Relaxed crystal structures

Nb4Ga2C (Fd-3m), relaxed in r2SCAN:
{"group": "Fd-3m", "origin": 2, "cell": {"a": 11.931}, "sites": [["Nb", "16c", 0, 0, 0], ["Nb", "48f", 0.4315, 0.125, 0.125], ["Ga", "32e", 0.2183, 0.2183, 0.2183], ["C", "16d", 0.5, 0.5, 0.5]]}

Nb3Mn3C (I41md), relaxed in r2SCAN:
{"group": "I4_1md", "cell": {"a": 8.278, "c": 11.704}, "sites": [["Nb", "4a", 0, 0, 0], ["Nb", "4a", 0, 0, 0.3796], ["Nb", "16c", 0.1852, 0.1875, 0.1788], ["Mn", "8b", 0, 0.168, 0.5944], ["Mn", "8b", 0, 0.2383, 0.8101], ["Mn", "8b", 0, 0.3408, 0.0035], ["C", "8b", 0, 0.2463, 0.3052]]}

Nb3Mn3C (Fd-3m), no spin, relaxed in r2SCAN:
{"group": "Fd-3m", "origin": 2, "cell": {"a": 11.372}, "sites": [["Nb", "48f", 0.4302, 0.125, 0.125], ["Mn", "16c", 0, 0, 0], ["Mn", "32e", 0.1987, 0.1987, 0.1987], ["C", "16d", 0.5, 0.5, 0.5]]}

Nb3Fe3B (Fd-3m), relaxed in r2SCAN:
{"group": "Fd-3m", "origin": 2, "cell": {"a": 11.616}, "sites": [["Fe", "16c", 0, 0, 0], ["Nb", "48f", 0.4277, 0.125, 0.125], ["Fe", "32e", 0.204, 0.204, 0.204], ["B", "16d", 0.5, 0.5, 0.5]]}

Nb3Fe3N (Fd-3m), relaxed in r2SCAN:
{"group": "Fd-3m", "origin": 2, "cell": {"a": 11.442}, "sites": [["Fe", "16c", 0, 0, 0], ["Nb", "48f", 0.4348, 0.125, 0.125], ["Fe", "32e", 0.2048, 0.2048, 0.2048], ["N", "16d", 0.5, 0.5, 0.5]]}

Nb3Fe3H (Fd-3m), relaxed in r2SCAN:
{"group": "Fd-3m", "origin": 2, "cell": {"a": 11.369}, "sites": [["Fe", "16c", 0, 0, 0], ["Nb", "48f", 0.4234, 0.125, 0.125], ["Fe", "32e", 0.2048, 0.2048, 0.2048], ["H", "16d", 0.5, 0.5, 0.5]]}

Nb3Mn2FeC (Fd-3m), relaxed in r2SCAN:
{"group": "Fd-3m", "origin": 2, "cell": {"a": 11.555}, "sites": [["Fe", "16c", 0, 0, 0], ["Nb", "48f", 0.4302, 0.125, 0.125], ["Mn", "32e", 0.2053, 0.2053, 0.2053], ["C", "16d", 0.5, 0.5, 0.5]]}

Nb3CrFe2C (Fd-3m), relaxed in r2SCAN:
{"group": "Fd-3m", "origin": 2, "cell": {"a": 11.495}, "sites": [["Cr", "16c", 0, 0, 0], ["Nb", "48f", 0.434, 0.125, 0.125], ["Fe", "32e", 0.2029, 0.2029, 0.2029], ["C", "16d", 0.5, 0.5, 0.5]]}

Nb3CrMn2C (Fd-3m), relaxed in r2SCAN:
{"group": "Fd-3m", "origin": 2, "cell": {"a": 11.661}, "sites": [["Cr", "16c", 0, 0, 0], ["Nb", "48f", 0.4354, 0.125, 0.125], ["Mn", "32e", 0.2055, 0.2055, 0.2055], ["C", "16d", 0.5, 0.5, 0.5]]}

Nb3Fe3C (Fd-3m), relaxed in PBEsol:
{"group": "Fd-3m", "origin": 2, "cell": {"a": 11.21}, "sites": [["Fe", "16c", 0, 0, 0], ["Nb", "48f", 0.4257, 0.125, 0.125], ["Fe", "32e", 0.1998, 0.1998, 0.1998], ["C", "16d", 0.5, 0.5, 0.5]]}

Nb3Fe2CoC (Fd-3m), relaxed in r2SCAN:
{"group": "Fd-3m", "origin": 2, "cell": {"a": 11.499}, "sites": [["Co", "16c", 0, 0, 0], ["Nb", "48f", 0.4354, 0.125, 0.125], ["Fe", "32e", 0.2038, 0.2038, 0.2038], ["C", "16d", 0.5, 0.5, 0.5]]}
